Relaxed structures from a DFT study of Pb on Si's site in GeSi3 (P-4m2)

They can include metastable forms and reference structures, such as a clean host or a free molecule. Learned potentials proposed many of the starting structures, and made any amorphous part.

A periodic cell (Ge12PbSi35), relaxed in r2SCAN:
48
Lattice="-3.8855 -7.7711 -5.4926 3.8855 -7.7711 5.4926 -7.7711 3.8855 5.4926" pbc="T T T"
Si -5.866 -5.838 -2.77
Si -1.965 -11.664 -1.434
Si -5.823 -7.768 -1.408
Si -5.809 -3.901 -1.436
Si -1.934 -7.926 -1.274
Si -1.933 -3.73 -1.277
Ge -0.033 -11.638 -0.04
Ge -7.768 -7.76 0.001
Ge -3.909 -7.795 0.041
Ge 0.03 -7.794 0.045
Ge -7.742 -3.908 -0.033
Ge -3.908 -3.86 0.04
Si -0.159 -13.611 1.266
Si -7.597 -1.938 1.281
Si -3.91 -9.733 1.424
Si 0 -9.741 1.415
Si -7.76 -5.822 1.407
Si -3.875 -5.827 1.404
Si 0.008 -5.819 1.392
Si -3.864 -1.923 1.429
Si 0.022 -1.917 1.429
Si -1.951 -9.714 2.744
Si -1.924 -5.814 2.736
Si 1.939 -5.827 2.74
Pb -9.712 -1.944 2.742
Si -5.846 -9.726 2.758
Si 1.927 -9.691 2.755
Si -9.703 -5.85 2.76
Si -5.818 -5.83 2.75
Si -5.786 -1.927 2.763
Si -1.922 -1.939 2.759
Si -5.837 -11.661 4.093
Si -5.833 -7.778 4.084
Si -1.93 -7.755 4.058
Si 1.918 -7.765 4.056
Si -5.83 -3.887 4.085
Si -1.946 -3.884 4.091
Si -5.833 0.017 4.091
Ge -0.008 -7.769 5.493
Ge 3.85 -7.805 5.453
Ge -3.863 -7.744 5.457
Ge -3.893 -3.888 5.499
Ge -0.007 -3.887 5.497
Ge -7.739 0.038 5.537
Si -3.904 -5.832 6.898
Si -0.038 -5.831 6.892
Si -3.891 -1.939 6.887
Si -1.966 -5.822 8.239

A periodic cell (Ge12PbSi35), relaxed in r2SCAN:
48
Lattice="-3.8855 -7.7711 -5.4926 3.8855 -7.7711 5.4926 -7.7711 3.8855 5.4926" pbc="T T T"
Si -6.03 -5.832 -2.615
Si -1.976 -11.633 -1.458
Si -5.854 -7.798 -1.369
Si -1.9 -7.788 -1.363
Si -5.865 -3.863 -1.367
Si -1.9 -3.851 -1.36
Ge -3.881 -11.652 0.001
Ge -3.878 -7.763 -0.003
Ge -7.796 -3.866 0.04
Ge -3.877 -3.879 -0.01
Pb -0.003 -13.598 1.402
Si -3.893 -9.709 1.392
Si -0.016 -9.702 1.388
Si -7.757 -5.83 1.404
Si -3.863 -5.815 1.385
Si -0.002 -5.831 1.41
Si 0.02 -1.955 1.391
Si -7.719 -1.926 1.425
Si -3.856 -1.95 1.399
Si -5.833 -9.714 2.738
Si -1.956 -9.721 2.741
Si 1.92 -9.747 2.713
Si -9.708 -5.797 2.729
Si -5.797 -5.807 2.721
Si -1.919 -1.938 2.739
Si -1.939 -5.829 2.755
Si 1.929 -5.838 2.751
Si -5.781 -1.942 2.751
Si -9.53 -1.928 2.894
Si -5.799 -11.679 4.041
Si 1.905 -7.812 4.031
Si -5.795 -7.748 4.039
Si -1.942 -7.781 4.084
Si -5.817 -3.884 4.085
Si -1.933 -3.88 4.081
Si -5.819 -0.002 4.088
Ge -7.777 -7.606 5.338
Ge -3.886 -7.773 5.494
Ge 0.007 -7.792 5.487
Ge -7.74 -3.882 5.527
Ge -3.877 -3.885 5.49
Ge -7.739 -0.003 5.531
Ge -3.9 -0.019 5.527
Si -3.906 -5.83 6.88
Si -0.052 -5.845 6.867
Si -3.904 -1.961 6.908
Si -1.966 -5.849 8.211
Ge -3.897 -4.049 10.832

A periodic cell (Ge24PbSi71), relaxed in r2SCAN:
96
Lattice="7.7711 0 -10.9852 3.8855 11.6566 -5.4926 7.7711 3.8855 10.9852" pbc="T T T"
Si 9.714 7.778 -12.395
Si 9.682 11.639 -12.355
Si 13.622 11.63 -12.36
Ge 11.654 7.776 -10.991
Ge 11.653 11.66 -10.987
Pb 7.768 1.943 -9.584
Si 11.647 5.834 -9.586
Si 7.768 5.877 -9.586
Si 7.771 9.711 -9.581
Si 11.658 9.715 -9.583
Si 15.526 13.585 -9.602
Si 9.711 5.828 -8.242
Si 9.715 9.716 -8.239
Si 13.6 9.713 -8.237
Si 9.895 1.944 -8.117
Si 5.794 3.906 -6.862
Si 9.74 3.909 -6.858
Si 5.825 7.764 -6.905
Si 9.708 7.77 -6.899
Si 13.591 7.771 -6.895
Si 5.848 11.631 -6.934
Si 9.704 11.662 -6.901
Si 13.596 11.659 -6.902
Ge 3.864 3.895 -5.463
Ge 7.766 3.879 -5.493
Ge 11.672 3.907 -5.462
Ge 7.764 7.765 -5.497
Ge 11.649 7.771 -5.495
Ge 7.765 11.654 -5.491
Ge 11.648 11.668 -5.508
Ge 15.539 11.654 -5.499
Si 3.876 1.943 -4.086
Si 7.763 1.941 -4.087
Si 3.885 5.831 -4.086
Si 7.774 5.824 -4.09
Si 11.67 5.844 -4.068
Si 3.883 9.668 -4.099
Si 7.772 9.707 -4.095
Si 11.637 9.727 -4.115
Si 15.533 9.715 -4.094
Si 11.685 13.601 -4.095
Si 15.545 13.594 -4.094
Si 9.709 1.944 -2.751
Si 5.828 9.715 -2.758
Si 13.571 9.735 -2.777
Si 17.483 13.606 -2.752
Si 5.817 1.947 -2.748
Si 5.831 5.83 -2.747
Si 9.716 5.83 -2.743
Si 13.612 5.839 -2.738
Si 9.711 9.716 -2.75
Si 9.757 13.6 -2.747
Si 13.612 13.603 -2.744
Si 1.966 3.915 -1.44
Si 5.823 3.887 -1.404
Si 9.713 3.885 -1.405
Si 13.57 3.862 -1.442
Si 5.826 7.775 -1.41
Si 9.711 7.773 -1.403
Si 13.574 7.806 -1.435
Si 9.715 11.654 -1.405
Si 13.598 11.659 -1.408
Ge 15.543 7.95 -0.126
Ge 3.882 3.888 0.003
Ge 7.768 3.886 -0.004
Ge 11.654 3.882 0.002
Ge 7.765 7.77 -0.003
Ge 11.653 7.775 0.002
Ge 7.783 11.624 0.016
Ge 11.657 11.655 -0.003
Ge 15.546 11.687 -0.009
Ge 15.521 15.533 0.026
Si 3.945 1.942 1.405
Si 7.734 5.827 1.398
Si 11.591 5.828 1.402
Si 7.781 9.695 1.42
Si 11.648 9.715 1.403
Si 11.648 13.595 1.399
Si 5.807 5.828 2.75
Si 9.663 5.828 2.743
Si 13.592 9.708 2.739
Si 9.688 13.582 2.719
Si 13.607 13.579 2.725
Si 9.715 9.704 2.761
Si 13.412 5.83 2.865
Si 5.825 3.885 4.093
Si 9.71 3.888 4.091
Si 9.709 7.763 4.097
Si 9.712 11.655 4.086
Ge 11.652 15.371 5.363
Ge 7.768 3.883 5.492
Ge 7.764 7.773 5.491
Ge 11.659 11.626 5.484
Si 7.77 5.828 6.89
Si 9.706 5.831 8.239
Si 9.72 9.737 8.218

A periodic cell (Ge12PbSi35), relaxed in HSE06:
48
Lattice="-3.8855 -7.7711 -5.4926 3.8855 -7.7711 5.4926 -7.7711 3.8855 5.4926" pbc="T T T"
Si -6.002 -5.831 -2.631
Si -1.971 -11.635 -1.449
Si -5.852 -7.792 -1.371
Si -1.905 -7.785 -1.366
Si -5.86 -3.866 -1.372
Si -1.907 -3.857 -1.365
Ge -3.882 -11.655 0.001
Ge -3.879 -7.762 -0.002
Ge -7.79 -3.868 0.034
Ge -3.878 -3.881 -0.008
Ge 0.025 -3.888 0.033
Pb 0.001 -13.598 1.406
Si -3.894 -9.71 1.389
Si -0.011 -9.7 1.386
Si -7.759 -5.829 1.401
Si -3.866 -5.816 1.385
Si 0.005 -5.829 1.405
Si 0.019 -1.957 1.389
Si -7.726 -1.93 1.42
Si -3.86 -1.949 1.397
Si -5.834 -9.714 2.74
Si -1.955 -9.719 2.738
Si -9.709 -5.802 2.731
Si -5.8 -5.81 2.724
Si -1.936 -5.831 2.749
Si 1.936 -5.837 2.75
Si -5.787 -1.94 2.75
Si -1.922 -1.938 2.741
Si -9.549 -1.93 2.876
Si 1.91 -7.807 4.041
Si -5.804 -7.749 4.048
Si -5.804 -11.679 4.051
Si -1.943 -7.78 4.087
Si -5.82 -3.884 4.088
Si -1.934 -3.884 4.083
Si -5.822 0 4.091
Ge -7.778 -7.619 5.355
Ge -3.888 -7.773 5.494
Ge 0.006 -7.788 5.488
Ge -7.747 -3.88 5.524
Ge -3.88 -3.886 5.49
Ge -3.897 -0.017 5.523
Si -3.903 -5.831 6.879
Si -0.042 -5.844 6.871
Si -3.899 -1.958 6.901
Si -5.848 -5.855 8.209
Si -1.961 -5.845 8.21
Ge -3.896 -4.038 10.848

A periodic cell (Ge12PbSi35), relaxed in DD-RSH-CAM:
48
Lattice="-3.8855 -7.7711 -5.4926 3.8855 -7.7711 5.4926 -7.7711 3.8855 5.4926" pbc="T T T"
Si -6.012 -5.832 -2.624
Si -1.973 -11.634 -1.457
Si -5.853 -7.795 -1.374
Si -1.903 -7.786 -1.369
Si -5.861 -3.864 -1.375
Si -1.904 -3.854 -1.367
Ge -3.882 -11.655 0.002
Ge -3.879 -7.762 -0.002
Ge -7.791 -3.867 0.036
Ge -3.877 -3.881 -0.008
Pb -0.001 -13.598 1.411
Si -3.894 -9.71 1.394
Si -0.013 -9.701 1.391
Si -7.758 -5.829 1.406
Si -3.865 -5.816 1.389
Si 0.003 -5.829 1.412
Si 0.02 -1.956 1.394
Si -7.724 -1.928 1.426
Si -3.858 -1.949 1.402
Si -5.834 -9.714 2.74
Si -1.956 -9.72 2.739
Si -9.708 -5.8 2.73
Si -5.798 -5.809 2.723
Si -1.921 -1.938 2.74
Si -1.937 -5.831 2.751
Si 1.934 -5.838 2.751
Si -5.785 -1.94 2.75
Si -9.542 -1.929 2.884
Si -5.801 -11.679 4.043
Si 1.908 -7.809 4.033
Si -5.8 -7.748 4.04
Si -1.943 -7.78 4.081
Si -5.82 -3.884 4.083
Si -1.933 -3.883 4.078
Si -5.821 0 4.085
Ge -7.778 -7.611 5.347
Ge -3.887 -7.774 5.494
Ge 0.007 -7.79 5.488
Ge -7.745 -3.88 5.526
Ge -3.879 -3.886 5.489
Ge -7.744 -0.003 5.528
Ge -3.899 -0.018 5.524
Si -3.904 -5.83 6.883
Si -0.045 -5.845 6.874
Si -3.901 -1.959 6.908
Si -5.85 -5.857 8.207
Si -1.962 -5.846 8.209
Ge -3.896 -4.045 10.841
